Relaxed crystal structures

HfZr2Sb3 (Cmcm), relaxed in r2SCAN:
{"group": "Cmcm", "cell": {"a": 3.832, "b": 10.459, "c": 14.06}, "sites": [["Hf", "4c", 0, 0.1197, 0.25], ["Zr", "8f", 0, 0.4281, 0.1079], ["Sb", "4c", 0, 0.83, 0.25], ["Sb", "8f", 0, 0.1415, 0.0497]]}

YThSbTe (R3m), relaxed in r2SCAN:
{"group": "R3m", "cell": {"a": 4.407, "c": 22.036}, "sites": [["Th", "3a", 0, 0, 0], ["Sb", "3a", 0, 0, 0.7504], ["Y", "3a", 0, 0, 0.4927], ["Te", "3a", 0, 0, 0.2428]]}

LuHfSbTe (R3m), relaxed in PBEsol:
{"group": "R3m", "cell": {"a": 4.152, "c": 20.213}, "sites": [["Hf", "3a", 0, 0, 0], ["Sb", "3a", 0, 0, 0.7426], ["Lu", "3a", 0, 0, 0.4911], ["Te", "3a", 0, 0, 0.2491]]}

YTh2Sb2Te (P3m1), relaxed in r2SCAN:
{"group": "P3m1", "cell": {"a": 4.438, "c": 11.048}, "sites": [["Y", "1a", 0, 0, 0], ["Te", "1b", "1/3", "2/3", 0.1636], ["Th", "1c", "2/3", "1/3", 0.3436], ["Sb", "1a", 0, 0, 0.5073], ["Th", "1b", "1/3", "2/3", 0.6744], ["Sb", "1c", "2/3", "1/3", 0.8473]]}
